Relaxed structures from a DFT study of cyclo[CH(CH3)CH2CH2CH2CH2] adsorbed on Ir(111)

They can include metastable forms and reference structures, such as a clean host or a free molecule. Learned potentials proposed many of the starting structures, and made any amorphous part.

A slab (C6H12Ir96), relaxed in rev-vdW-DF2 with the first 64 atoms held:
114
Lattice="10.9144 0 0 -5.4572 9.4522 0 0 0 30" pbc="T T F"
Ir 1.364 0.788 6
Ir 4.093 0.788 6
Ir 6.822 0.788 6
Ir 9.55 0.788 6
Ir 0 3.151 6
Ir 2.729 3.151 6
Ir 5.457 3.151 6
Ir 8.186 3.151 6
Ir -1.364 5.514 6
Ir 1.364 5.514 6
Ir 4.093 5.514 6
Ir 6.822 5.514 6
Ir -2.729 7.877 6
Ir 0 7.877 6
Ir 2.729 7.877 6
Ir 5.457 7.877 6
Ir 0 0 8.228
Ir 2.729 0 8.228
Ir 5.457 0 8.228
Ir 8.186 0 8.228
Ir -1.364 2.363 8.228
Ir 1.364 2.363 8.228
Ir 4.093 2.363 8.228
Ir 6.822 2.363 8.228
Ir -2.729 4.726 8.228
Ir 0 4.726 8.228
Ir 2.729 4.726 8.228
Ir 5.457 4.726 8.228
Ir -4.093 7.089 8.228
Ir -1.364 7.089 8.228
Ir 1.364 7.089 8.228
Ir 4.093 7.089 8.228
Ir 0 1.575 10.456
Ir 2.729 1.575 10.456
Ir 5.457 1.575 10.456
Ir 8.186 1.575 10.456
Ir -1.364 3.938 10.456
Ir 1.364 3.938 10.456
Ir 4.093 3.938 10.456
Ir 6.822 3.938 10.456
Ir -2.729 6.301 10.456
Ir 0 6.301 10.456
Ir 2.729 6.301 10.456
Ir 5.457 6.301 10.456
Ir -4.093 8.665 10.456
Ir -1.364 8.665 10.456
Ir 1.364 8.665 10.456
Ir 4.093 8.665 10.456
Ir 1.364 0.788 12.684
Ir 4.093 0.788 12.684
Ir 6.822 0.788 12.684
Ir 9.55 0.788 12.684
Ir 0 3.151 12.684
Ir 2.729 3.151 12.684
Ir 5.457 3.151 12.684
Ir 8.186 3.151 12.684
Ir -1.364 5.514 12.684
Ir 1.364 5.514 12.684
Ir 4.093 5.514 12.684
Ir 6.822 5.514 12.684
Ir -2.729 7.877 12.684
Ir 0 7.877 12.684
Ir 2.729 7.877 12.684
Ir 5.457 7.877 12.684
Ir 2.732 0 14.91
Ir -1.36 2.361 14.903
Ir 1.37 2.36 14.91
Ir 4.096 2.36 14.905
Ir 6.826 2.361 14.898
Ir -2.724 4.724 14.9
Ir 0.004 4.724 14.901
Ir 2.733 4.724 14.9
Ir 5.463 4.723 14.898
Ir -4.088 7.087 14.901
Ir -1.36 7.087 14.901
Ir 1.368 7.087 14.903
Ir 4.097 7.087 14.901
Ir 2.732 9.449 14.901
Ir -5.452 9.45 14.905
Ir 0.003 9.45 14.902
Ir 0.001 1.568 17.091
Ir 2.748 1.572 17.102
Ir 5.481 1.567 17.081
Ir 8.195 1.568 17.083
Ir -1.353 3.934 17.085
Ir 1.375 3.941 17.084
Ir 4.11 3.941 17.08
Ir 6.834 3.931 17.084
Ir -2.715 6.292 17.085
Ir 0.012 6.294 17.085
Ir 2.741 6.293 17.086
Ir 5.468 6.292 17.083
Ir -4.085 8.646 17.089
Ir -1.345 8.65 17.084
Ir 1.376 8.657 17.086
Ir 4.098 8.652 17.082
H 2.849 1.636 19.105
H 0.047 1.348 19.392
H -4.273 8.809 19.431
H 1.323 3.229 20.13
H -2.011 8.993 20.184
C 2.865 1.663 20.261
H 5.026 1.881 20.286
H 4.138 3.423 20.255
C 0.497 1.193 20.41
C -4.19 9.305 20.433
C 2.738 0.208 20.704
C 1.537 2.292 20.673
C 4.126 2.397 20.658
H -0.355 1.222 21.104
H -4.601 8.579 21.149
H 1.584 2.54 21.749
H 2.965 0.149 21.785
H 4.196 2.459 21.757

A slab (C6H12Ir96), relaxed in rev-vdW-DF2 with the first 64 atoms held:
114
Lattice="10.9144 0 0 -5.4572 9.4522 0 0 0 30" pbc="T T F"
Ir 1.364 0.788 6
Ir 4.093 0.788 6
Ir 6.822 0.788 6
Ir 9.55 0.788 6
Ir 0 3.151 6
Ir 2.729 3.151 6
Ir 5.457 3.151 6
Ir 8.186 3.151 6
Ir -1.364 5.514 6
Ir 1.364 5.514 6
Ir 4.093 5.514 6
Ir 6.822 5.514 6
Ir -2.729 7.877 6
Ir 0 7.877 6
Ir 2.729 7.877 6
Ir 5.457 7.877 6
Ir 0 0 8.228
Ir 2.729 0 8.228
Ir 5.457 0 8.228
Ir 8.186 0 8.228
Ir -1.364 2.363 8.228
Ir 1.364 2.363 8.228
Ir 4.093 2.363 8.228
Ir 6.822 2.363 8.228
Ir -2.729 4.726 8.228
Ir 0 4.726 8.228
Ir 2.729 4.726 8.228
Ir 5.457 4.726 8.228
Ir -4.093 7.089 8.228
Ir -1.364 7.089 8.228
Ir 1.364 7.089 8.228
Ir 4.093 7.089 8.228
Ir 0 1.575 10.456
Ir 2.729 1.575 10.456
Ir 5.457 1.575 10.456
Ir 8.186 1.575 10.456
Ir -1.364 3.938 10.456
Ir 1.364 3.938 10.456
Ir 4.093 3.938 10.456
Ir 6.822 3.938 10.456
Ir -2.729 6.301 10.456
Ir 0 6.301 10.456
Ir 2.729 6.301 10.456
Ir 5.457 6.301 10.456
Ir -4.093 8.665 10.456
Ir -1.364 8.665 10.456
Ir 1.364 8.665 10.456
Ir 4.093 8.665 10.456
Ir 1.364 0.788 12.684
Ir 4.093 0.788 12.684
Ir 6.822 0.788 12.684
Ir 9.55 0.788 12.684
Ir 0 3.151 12.684
Ir 2.729 3.151 12.684
Ir 5.457 3.151 12.684
Ir 8.186 3.151 12.684
Ir -1.364 5.514 12.684
Ir 1.364 5.514 12.684
Ir 4.093 5.514 12.684
Ir 6.822 5.514 12.684
Ir -2.729 7.877 12.684
Ir 0 7.877 12.684
Ir 2.729 7.877 12.684
Ir 5.457 7.877 12.684
Ir -1.361 2.361 14.899
Ir 1.369 2.361 14.902
Ir 4.097 2.36 14.904
Ir 6.827 2.361 14.899
Ir -2.724 4.723 14.899
Ir 0.004 4.724 14.899
Ir 2.733 4.724 14.903
Ir 5.461 4.724 14.902
Ir -4.089 7.087 14.904
Ir -1.361 7.089 14.907
Ir 1.368 7.087 14.902
Ir 4.097 7.086 14.903
Ir -5.453 9.45 14.902
Ir -2.724 9.45 14.912
Ir 0.002 9.45 14.907
Ir 2.732 9.45 14.899
Ir 0.005 1.573 17.081
Ir 2.739 1.579 17.09
Ir 5.476 1.575 17.083
Ir 8.199 1.569 17.084
Ir -1.352 3.931 17.084
Ir 1.375 3.935 17.083
Ir 4.107 3.934 17.086
Ir 6.835 3.931 17.085
Ir -2.72 6.286 17.083
Ir 0.017 6.284 17.081
Ir 2.742 6.294 17.086
Ir 5.468 6.292 17.086
Ir -4.091 8.654 17.09
Ir -1.343 8.652 17.101
Ir 1.388 8.658 17.081
Ir 4.102 8.657 17.083
H -1.246 8.596 19.106
H 2.568 1.431 19.391
H -4.049 8.904 19.403
H 4.826 1.253 20.151
H -2.778 7.03 20.16
H 0.037 6.821 20.28
H 0.934 8.358 20.28
C -1.226 8.588 20.262
C 2.646 0.956 20.407
C -3.591 9.075 20.413
C 4.114 0.598 20.683
C 0.033 7.854 20.665
C -2.556 7.973 20.688
H 2.24 1.705 21.102
H -4.436 9.065 21.116
H 4.342 0.673 21.762
H -2.506 7.74 21.768
H 0.109 7.81 21.765

A slab (C6H12Ir96), relaxed in rev-vdW-DF2 with the first 64 atoms held:
114
Lattice="10.9144 0 0 -5.4572 9.4522 0 0 0 30" pbc="T T F"
Ir 1.364 0.788 6
Ir 4.093 0.788 6
Ir 6.822 0.788 6
Ir 9.55 0.788 6
Ir 0 3.151 6
Ir 2.729 3.151 6
Ir 5.457 3.151 6
Ir 8.186 3.151 6
Ir -1.364 5.514 6
Ir 1.364 5.514 6
Ir 4.093 5.514 6
Ir 6.822 5.514 6
Ir -2.729 7.877 6
Ir 0 7.877 6
Ir 2.729 7.877 6
Ir 5.457 7.877 6
Ir 0 0 8.228
Ir 2.729 0 8.228
Ir 5.457 0 8.228
Ir 8.186 0 8.228
Ir -1.364 2.363 8.228
Ir 1.364 2.363 8.228
Ir 4.093 2.363 8.228
Ir 6.822 2.363 8.228
Ir -2.729 4.726 8.228
Ir 0 4.726 8.228
Ir 2.729 4.726 8.228
Ir 5.457 4.726 8.228
Ir -4.093 7.089 8.228
Ir -1.364 7.089 8.228
Ir 1.364 7.089 8.228
Ir 4.093 7.089 8.228
Ir 0 1.575 10.456
Ir 2.729 1.575 10.456
Ir 5.457 1.575 10.456
Ir 8.186 1.575 10.456
Ir -1.364 3.938 10.456
Ir 1.364 3.938 10.456
Ir 4.093 3.938 10.456
Ir 6.822 3.938 10.456
Ir -2.729 6.301 10.456
Ir 0 6.301 10.456
Ir 2.729 6.301 10.456
Ir 5.457 6.301 10.456
Ir -4.093 8.665 10.456
Ir -1.364 8.665 10.456
Ir 1.364 8.665 10.456
Ir 4.093 8.665 10.456
Ir 1.364 0.788 12.684
Ir 4.093 0.788 12.684
Ir 6.822 0.788 12.684
Ir 9.55 0.788 12.684
Ir 0 3.151 12.684
Ir 2.729 3.151 12.684
Ir 5.457 3.151 12.684
Ir 8.186 3.151 12.684
Ir -1.364 5.514 12.684
Ir 1.364 5.514 12.684
Ir 4.093 5.514 12.684
Ir 6.822 5.514 12.684
Ir -2.729 7.877 12.684
Ir 0 7.877 12.684
Ir 2.729 7.877 12.684
Ir 5.457 7.877 12.684
Ir -1.361 2.362 14.903
Ir 1.368 2.361 14.903
Ir 4.097 2.361 14.901
Ir 6.827 2.361 14.901
Ir -2.726 4.726 14.905
Ir 0.002 4.723 14.903
Ir 2.733 4.723 14.9
Ir 5.462 4.725 14.905
Ir -4.089 7.087 14.909
Ir -1.361 7.087 14.902
Ir 1.369 7.087 14.898
Ir 4.097 7.087 14.903
Ir 0.005 9.45 14.899
Ir 2.733 9.45 14.899
Ir -5.454 9.45 14.9
Ir -2.724 9.45 14.9
Ir 0.014 1.566 17.085
Ir 2.741 1.567 17.086
Ir 5.469 1.566 17.084
Ir 8.197 1.565 17.083
Ir -1.347 3.927 17.088
Ir 1.378 3.931 17.085
Ir 4.098 3.925 17.082
Ir 6.83 3.922 17.088
Ir -2.707 6.299 17.094
Ir 0.02 6.296 17.081
Ir 2.736 6.293 17.082
Ir 5.462 6.293 17.094
Ir -4.08 8.664 17.084
Ir -1.348 8.664 17.081
Ir 1.377 8.658 17.083
Ir 4.104 8.661 17.084
H 5.464 6.149 19.277
H -2.499 6.388 19.336
H 6.693 4.227 19.531
H -1.738 3.97 19.607
H -4.202 8.058 19.946
C 5.832 6.067 20.343
C -2.713 6.505 20.439
C 6.588 4.736 20.521
C -4.064 7.189 20.614
C -1.832 4.096 20.707
H -1.854 7.058 20.85
H 4.918 6.147 20.95
C -2.919 5.109 21.03
H 8.856 3.103 21.125
H -0.849 4.416 21.084
H 6.067 4.018 21.172
H -4.163 7.559 21.649
H -2.974 5.228 22.132

A slab (C6H12Ir96), relaxed in rev-vdW-DF2 with the first 64 atoms held:
114
Lattice="10.9144 0 0 -5.4572 9.4522 0 0 0 30" pbc="T T F"
Ir 1.364 0.788 6
Ir 4.093 0.788 6
Ir 6.822 0.788 6
Ir 9.55 0.788 6
Ir 0 3.151 6
Ir 2.729 3.151 6
Ir 5.457 3.151 6
Ir 8.186 3.151 6
Ir -1.364 5.514 6
Ir 1.364 5.514 6
Ir 4.093 5.514 6
Ir 6.822 5.514 6
Ir -2.729 7.877 6
Ir 0 7.877 6
Ir 2.729 7.877 6
Ir 5.457 7.877 6
Ir 0 0 8.228
Ir 2.729 0 8.228
Ir 5.457 0 8.228
Ir 8.186 0 8.228
Ir -1.364 2.363 8.228
Ir 1.364 2.363 8.228
Ir 4.093 2.363 8.228
Ir 6.822 2.363 8.228
Ir -2.729 4.726 8.228
Ir 0 4.726 8.228
Ir 2.729 4.726 8.228
Ir 5.457 4.726 8.228
Ir -4.093 7.089 8.228
Ir -1.364 7.089 8.228
Ir 1.364 7.089 8.228
Ir 4.093 7.089 8.228
Ir 0 1.575 10.456
Ir 2.729 1.575 10.456
Ir 5.457 1.575 10.456
Ir 8.186 1.575 10.456
Ir -1.364 3.938 10.456
Ir 1.364 3.938 10.456
Ir 4.093 3.938 10.456
Ir 6.822 3.938 10.456
Ir -2.729 6.301 10.456
Ir 0 6.301 10.456
Ir 2.729 6.301 10.456
Ir 5.457 6.301 10.456
Ir -4.093 8.665 10.456
Ir -1.364 8.665 10.456
Ir 1.364 8.665 10.456
Ir 4.093 8.665 10.456
Ir 1.364 0.788 12.684
Ir 4.093 0.788 12.684
Ir 6.822 0.788 12.684
Ir 9.55 0.788 12.684
Ir 0 3.151 12.684
Ir 2.729 3.151 12.684
Ir 5.457 3.151 12.684
Ir 8.186 3.151 12.684
Ir -1.364 5.514 12.684
Ir 1.364 5.514 12.684
Ir 4.093 5.514 12.684
Ir 6.822 5.514 12.684
Ir -2.729 7.877 12.684
Ir 0 7.877 12.684
Ir 2.729 7.877 12.684
Ir 5.457 7.877 12.684
Ir -1.361 2.36 14.899
Ir 1.369 2.361 14.901
Ir 4.097 2.361 14.901
Ir 6.827 2.36 14.898
Ir -2.725 4.725 14.905
Ir 0.003 4.724 14.902
Ir 2.732 4.723 14.903
Ir 5.461 4.723 14.9
Ir -4.088 7.086 14.91
Ir -1.362 7.086 14.911
Ir 1.368 7.087 14.901
Ir 4.096 7.087 14.901
Ir -5.453 9.45 14.903
Ir -2.725 9.449 14.905
Ir 0.004 9.449 14.901
Ir 2.732 9.449 14.9
Ir 0.011 1.571 17.083
Ir 2.741 1.577 17.083
Ir 5.471 1.57 17.083
Ir 8.198 1.568 17.083
Ir -1.346 3.922 17.081
Ir 1.377 3.932 17.086
Ir 4.106 3.932 17.085
Ir 6.828 3.923 17.08
Ir -2.716 6.287 17.102
Ir 0.022 6.292 17.085
Ir 2.741 6.295 17.085
Ir 5.46 6.291 17.084
Ir -4.086 8.667 17.092
Ir -1.345 8.666 17.089
Ir 1.379 8.657 17.085
Ir 4.102 8.657 17.084
H -2.728 6.166 19.106
H -3.89 8.729 19.387
H -1.597 8.753 19.449
H 6.034 6.681 20.118
H 7.281 4.151 20.247
H -0.626 6.702 20.199
H -1.854 4.158 20.287
C -2.752 6.136 20.261
C -3.538 8.418 20.408
C -1.993 8.428 20.445
C 8.16 4.676 20.656
C -3.967 6.967 20.667
C -1.562 6.978 20.715
H -4 9.14 21.097
H -1.58 9.145 21.168
H 6.75 6.8 21.742
H 8.136 4.582 21.754
H -1.403 6.808 21.796

A slab (C6H12Ir96), relaxed in rev-vdW-DF2 with the first 64 atoms held:
114
Lattice="10.9144 0 0 -5.4572 9.4522 0 0 0 30" pbc="T T F"
Ir 1.364 0.788 6
Ir 4.093 0.788 6
Ir 6.822 0.788 6
Ir 9.55 0.788 6
Ir 0 3.151 6
Ir 2.729 3.151 6
Ir 5.457 3.151 6
Ir 8.186 3.151 6
Ir -1.364 5.514 6
Ir 1.364 5.514 6
Ir 4.093 5.514 6
Ir 6.822 5.514 6
Ir -2.729 7.877 6
Ir 0 7.877 6
Ir 2.729 7.877 6
Ir 5.457 7.877 6
Ir 0 0 8.228
Ir 2.729 0 8.228
Ir 5.457 0 8.228
Ir 8.186 0 8.228
Ir -1.364 2.363 8.228
Ir 1.364 2.363 8.228
Ir 4.093 2.363 8.228
Ir 6.822 2.363 8.228
Ir -2.729 4.726 8.228
Ir 0 4.726 8.228
Ir 2.729 4.726 8.228
Ir 5.457 4.726 8.228
Ir -4.093 7.089 8.228
Ir -1.364 7.089 8.228
Ir 1.364 7.089 8.228
Ir 4.093 7.089 8.228
Ir 0 1.575 10.456
Ir 2.729 1.575 10.456
Ir 5.457 1.575 10.456
Ir 8.186 1.575 10.456
Ir -1.364 3.938 10.456
Ir 1.364 3.938 10.456
Ir 4.093 3.938 10.456
Ir 6.822 3.938 10.456
Ir -2.729 6.301 10.456
Ir 0 6.301 10.456
Ir 2.729 6.301 10.456
Ir 5.457 6.301 10.456
Ir -4.093 8.665 10.456
Ir -1.364 8.665 10.456
Ir 1.364 8.665 10.456
Ir 4.093 8.665 10.456
Ir 1.364 0.788 12.684
Ir 4.093 0.788 12.684
Ir 6.822 0.788 12.684
Ir 9.55 0.788 12.684
Ir 0 3.151 12.684
Ir 2.729 3.151 12.684
Ir 5.457 3.151 12.684
Ir 8.186 3.151 12.684
Ir -1.364 5.514 12.684
Ir 1.364 5.514 12.684
Ir 4.093 5.514 12.684
Ir 6.822 5.514 12.684
Ir -2.729 7.877 12.684
Ir 0 7.877 12.684
Ir 2.729 7.877 12.684
Ir 5.457 7.877 12.684
Ir -1.359 2.361 14.898
Ir 1.368 2.361 14.9
Ir 4.097 2.361 14.902
Ir 6.825 2.36 14.902
Ir -2.724 4.724 14.9
Ir 0.004 4.724 14.902
Ir 2.732 4.724 14.901
Ir 5.461 4.724 14.903
Ir -4.09 7.087 14.901
Ir -1.359 7.087 14.905
Ir 1.367 7.088 14.909
Ir 4.097 7.087 14.901
Ir 0.005 9.449 14.905
Ir -5.453 9.45 14.899
Ir -2.725 9.45 14.902
Ir 2.732 9.45 14.902
Ir 0.013 1.568 17.083
Ir 2.738 1.569 17.083
Ir 5.469 1.575 17.087
Ir 8.203 1.574 17.08
Ir -1.355 3.928 17.082
Ir 1.379 3.927 17.084
Ir 4.105 3.933 17.085
Ir 6.835 3.932 17.085
Ir -2.725 6.29 17.083
Ir 0.008 6.287 17.093
Ir 2.747 6.29 17.084
Ir 5.47 6.294 17.086
Ir -4.082 8.657 17.084
Ir -1.361 8.658 17.09
Ir 1.386 8.662 17.094
Ir 4.113 8.657 17.082
H -0.121 6.358 19.296
H 1.577 8.806 19.342
H -1.147 8.403 19.505
H 5.33 1.232 19.593
H 2.154 6.497 19.964
C -0.011 6.736 20.354
C 1.561 8.567 20.446
C -0.779 8.062 20.508
C 1.472 7.054 20.629
C 5.375 1.089 20.694
H 2.466 9.033 20.863
H -0.405 5.92 20.977
C 0.244 9.092 21.023
H 4.396 1.391 21.097
H 6.139 1.78 21.082
H -1.675 7.983 21.141
H 1.739 6.788 21.666
H 0.309 8.987 22.126
